Relaxed surfaces of Pd3Tl2Se2 (R-3m)

Miller indices refer to the conventional cell with roughly a = 5.9 Å, c = 15.1 Å. A slab's termination, or an adsorbate's site, needn't be the most stable one. Unless it was free, the lattice is the bulk crystal's, which may come from another functional.

A (0001) slab with N added as an adsorbate (1 N, 24 Pd, 16 Se and 16 Tl atoms), relaxed in r2SCAN with the first 30 atoms held:
57
Lattice="5.844 10.1221 0 -5.844 10.1221 0 0 0 24.4676" pbc="T T F"
Tl 0 0.002 5.952
Tl 0 10.124 5.952
Se -2.922 8.434 6.747
Se 2.922 8.434 6.747
Se 0 3.375 6.766
Se 0 13.497 6.766
Tl 0 6.721 8.422
Tl 0 16.843 8.422
Tl -2.922 11.834 8.451
Tl 2.922 11.834 8.451
Pd 0 1.686 8.582
Pd -1.447 4.198 8.594
Pd 1.447 4.198 8.594
Pd -2.922 6.769 8.592
Pd 2.922 6.769 8.592
Pd -4.376 9.285 8.584
Pd -1.468 9.285 8.584
Pd 1.468 9.285 8.584
Pd 4.376 9.285 8.584
Pd 0 11.808 8.582
Pd -1.447 14.32 8.594
Pd 1.447 14.32 8.594
Se -2.922 5.063 10.322
Se 2.922 5.063 10.322
Se 0 10.12 10.343
Se 0 20.242 10.343
Tl 0 3.406 10.985
Tl -2.922 8.403 10.983
Tl 2.922 8.403 10.983
Tl 0 13.528 10.985
Se -2.922 11.782 11.625
Se 2.922 11.753 11.634
Se 0.039 6.791 11.66
Se -0.041 16.912 11.664
Pd -1.463 2.535 13.391
Pd 0.017 5.054 13.372
Pd -4.389 7.616 13.39
Pd -1.45 7.616 13.395
Pd -2.923 10.108 13.399
Pd -4.387 12.639 13.376
Pd -1.458 12.64 13.376
Pd 1.461 12.654 13.391
Pd -0.017 15.175 13.374
Tl -2.922 5.1 13.501
Pd 1.532 7.576 13.477
Pd 4.306 7.572 13.477
Tl 0.006 10.092 13.539
Pd 2.926 10.177 13.499
Tl -2.924 15.14 13.469
Tl -0.005 20.211 13.539
Se 0.012 3.379 15.211
Se -2.923 8.414 15.218
Se -0.013 13.498 15.211
Se 2.917 7.997 15.454
N 2.935 9.758 15.451
Tl -2.925 11.763 16.024
Tl 2.927 12.091 16.282

A (0001) slab with N added as an adsorbate (1 N, 24 Pd, 16 Se and 16 Tl atoms), relaxed in r2SCAN with the first 30 atoms held:
57
Lattice="5.844 10.1221 0 -5.844 10.1221 0 0 0 24.4676" pbc="T T F"
Tl 0 0.002 5.952
Tl 0 10.124 5.952
Se -2.922 8.434 6.747
Se 2.922 8.434 6.747
Se 0 3.375 6.766
Se 0 13.497 6.766
Tl 0 6.721 8.422
Tl 0 16.843 8.422
Tl -2.922 11.834 8.451
Tl 2.922 11.834 8.451
Pd 0 1.686 8.582
Pd -1.447 4.198 8.594
Pd 1.447 4.198 8.594
Pd -2.922 6.769 8.592
Pd 2.922 6.769 8.592
Pd -4.376 9.285 8.584
Pd -1.468 9.285 8.584
Pd 1.468 9.285 8.584
Pd 4.376 9.285 8.584
Pd 0 11.808 8.582
Pd -1.447 14.32 8.594
Pd 1.447 14.32 8.594
Se -2.922 5.063 10.322
Se 2.922 5.063 10.322
Se 0 10.12 10.343
Se 0 20.242 10.343
Tl 0 3.406 10.985
Tl -2.922 8.403 10.983
Tl 2.922 8.403 10.983
Tl 0 13.528 10.985
Se 0 6.746 11.631
Se -2.92 11.799 11.619
Se 2.92 11.799 11.619
Se 0 16.853 11.695
Pd 0 5.038 13.352
Pd -1.465 7.622 13.363
Pd 1.465 7.622 13.363
Pd -2.902 10.106 13.376
Pd 2.902 10.106 13.376
Pd -4.383 12.639 13.369
Pd -1.439 12.617 13.373
Pd 1.439 12.617 13.373
Pd 4.383 12.639 13.369
Tl 0 0.031 13.497
Tl -2.857 5.042 13.53
Tl 2.857 5.042 13.53
Tl 0 10.089 13.509
Pd 0 15.165 13.618
Pd -1.461 17.698 13.629
Pd 1.461 17.698 13.629
N 0 16.849 14.622
Se 0 3.369 15.215
Se -2.803 8.485 15.261
Se 2.803 8.485 15.261
Se 0 13.351 15.281
Tl -2.943 11.801 16.037
Tl 2.943 11.801 16.037

A (0001) slab with O added as an adsorbate (1 O, 24 Pd, 16 Se and 16 Tl atoms), relaxed in r2SCAN with the first 30 atoms held:
57
Lattice="5.844 10.1221 0 -5.844 10.1221 0 0 0 24.4676" pbc="T T F"
Tl 0 0.002 5.952
Tl 0 10.124 5.952
Se -2.922 8.434 6.747
Se 2.922 8.434 6.747
Se 0 3.375 6.766
Se 0 13.497 6.766
Tl 0 6.721 8.422
Tl 0 16.843 8.422
Tl -2.922 11.834 8.451
Tl 2.922 11.834 8.451
Pd 0 1.686 8.582
Pd -1.447 4.198 8.594
Pd 1.447 4.198 8.594
Pd -2.922 6.769 8.592
Pd 2.922 6.769 8.592
Pd -4.376 9.285 8.584
Pd -1.468 9.285 8.584
Pd 1.468 9.285 8.584
Pd 4.376 9.285 8.584
Pd 0 11.808 8.582
Pd -1.447 14.32 8.594
Pd 1.447 14.32 8.594
Se -2.922 5.063 10.322
Se 2.922 5.063 10.322
Se 0 10.12 10.343
Se 0 20.242 10.343
Tl 0 3.406 10.985
Tl -2.922 8.403 10.983
Tl 2.922 8.403 10.983
Tl 0 13.528 10.985
Se 0.027 6.786 11.642
Se -2.922 11.773 11.626
Se 2.922 11.767 11.65
Se -0.027 16.908 11.642
Pd -1.457 2.578 13.369
Pd 0.021 5.057 13.357
Pd -4.385 7.609 13.386
Pd -1.459 7.609 13.386
Pd 1.516 7.581 13.438
Pd 4.328 7.581 13.438
Pd -2.922 10.098 13.396
Pd -4.389 12.623 13.377
Pd -1.455 12.623 13.377
Pd 1.457 12.7 13.369
Pd -0.021 15.179 13.357
Tl -2.922 5.12 13.501
Tl 0.029 10.087 13.549
Tl 5.815 10.087 13.549
Pd 2.922 10.244 13.495
Tl -2.922 15.133 13.456
Se 0.022 3.395 15.209
Se -2.922 8.412 15.214
Se -0.022 13.517 15.209
Se 2.922 7.937 15.384
O 2.922 9.706 15.558
Tl -2.922 11.773 16.017
Tl 2.922 12.103 16.182

A (0001) slab with O added as an adsorbate (1 O, 24 Pd, 16 Se and 16 Tl atoms), relaxed in r2SCAN with the first 30 atoms held:
57
Lattice="5.844 10.1221 0 -5.844 10.1221 0 0 0 24.4676" pbc="T T F"
Tl 0 0.002 5.952
Tl 0 10.124 5.952
Se -2.922 8.434 6.747
Se 2.922 8.434 6.747
Se 0 3.375 6.766
Se 0 13.497 6.766
Tl 0 6.721 8.422
Tl 0 16.843 8.422
Tl -2.922 11.834 8.451
Tl 2.922 11.834 8.451
Pd 0 1.686 8.582
Pd -1.447 4.198 8.594
Pd 1.447 4.198 8.594
Pd -2.922 6.769 8.592
Pd 2.922 6.769 8.592
Pd -4.376 9.285 8.584
Pd -1.468 9.285 8.584
Pd 1.468 9.285 8.584
Pd 4.376 9.285 8.584
Pd 0 11.808 8.582
Pd -1.447 14.32 8.594
Pd 1.447 14.32 8.594
Se -2.922 5.063 10.322
Se 2.922 5.063 10.322
Se 0 10.12 10.343
Se 0 20.242 10.343
Tl 0 3.406 10.985
Tl -2.922 8.403 10.983
Tl 2.922 8.403 10.983
Tl 0 13.528 10.985
Se 0 6.859 11.62
Se 0 16.871 11.643
Se -2.95 11.846 11.664
Se 2.95 11.846 11.664
Pd 0 4.996 13.173
Pd -4.375 7.602 13.378
Pd -1.478 7.638 13.372
Pd 1.478 7.638 13.372
Pd 4.375 7.602 13.378
Pd -2.982 10.146 13.415
Pd 2.982 10.146 13.415
Pd -1.456 12.668 13.399
Pd 1.456 12.668 13.399
Pd 0 15.164 13.374
Pd -1.45 2.585 13.454
Pd 1.45 2.585 13.454
Tl -2.899 5.1 13.575
Tl 2.899 5.1 13.575
Tl 0 10.134 13.568
Tl 0 20.236 13.679
Se -2.932 8.406 15.217
Se 2.932 8.406 15.217
Se 0 13.513 15.21
Se 0 3.051 15.383
O 0 1.345 16.027
Tl -3.27 11.42 16.29
Tl 3.27 11.42 16.29

A (0001) slab (24 Pd, 16 Se and 16 Tl atoms), relaxed in r2SCAN with the first 30 atoms held:
56
Lattice="5.844 10.1221 0 -5.844 10.1221 0 0 0 24.4676" pbc="T T F"
Tl 0 0.002 5.952
Tl 0 10.124 5.952
Se -2.922 8.434 6.747
Se 2.922 8.434 6.747
Se 0 3.375 6.766
Se 0 13.497 6.766
Tl 0 6.721 8.422
Tl 0 16.843 8.422
Tl -2.922 11.834 8.451
Tl 2.922 11.834 8.451
Pd 0 1.686 8.582
Pd -1.447 4.198 8.594
Pd 1.447 4.198 8.594
Pd -2.922 6.769 8.592
Pd 2.922 6.769 8.592
Pd -4.376 9.285 8.584
Pd -1.468 9.285 8.584
Pd 1.468 9.285 8.584
Pd 4.376 9.285 8.584
Pd 0 11.808 8.582
Pd -1.447 14.32 8.594
Pd 1.447 14.32 8.594
Se -2.922 5.063 10.322
Se 2.922 5.063 10.322
Se 0 10.12 10.343
Se 0 20.242 10.343
Tl 0 3.406 10.985
Tl -2.922 8.403 10.983
Tl 2.922 8.403 10.983
Tl 0 13.528 10.985
Se 0 6.756 11.635
Se -2.922 11.81 11.617
Se 2.922 11.811 11.618
Se 0 16.878 11.635
Pd -1.455 2.524 13.377
Pd 1.456 2.528 13.375
Pd -0.003 5.044 13.357
Pd -4.371 7.622 13.364
Pd -1.473 7.622 13.364
Pd 1.474 7.614 13.366
Pd 4.37 7.614 13.366
Pd -2.922 10.127 13.379
Pd 2.922 10.123 13.381
Pd -1.456 12.65 13.375
Pd 1.455 12.646 13.377
Pd 0.003 15.166 13.357
Tl -2.922 5.091 13.534
Tl 2.922 5.086 13.532
Tl 0.001 10.098 13.525
Tl -0.001 20.22 13.525
Se 0.001 3.386 15.21
Se -2.922 8.439 15.194
Se 2.922 8.429 15.196
Se -0.001 13.508 15.21
Tl -2.922 11.82 16.014
Tl 2.922 11.804 16.004
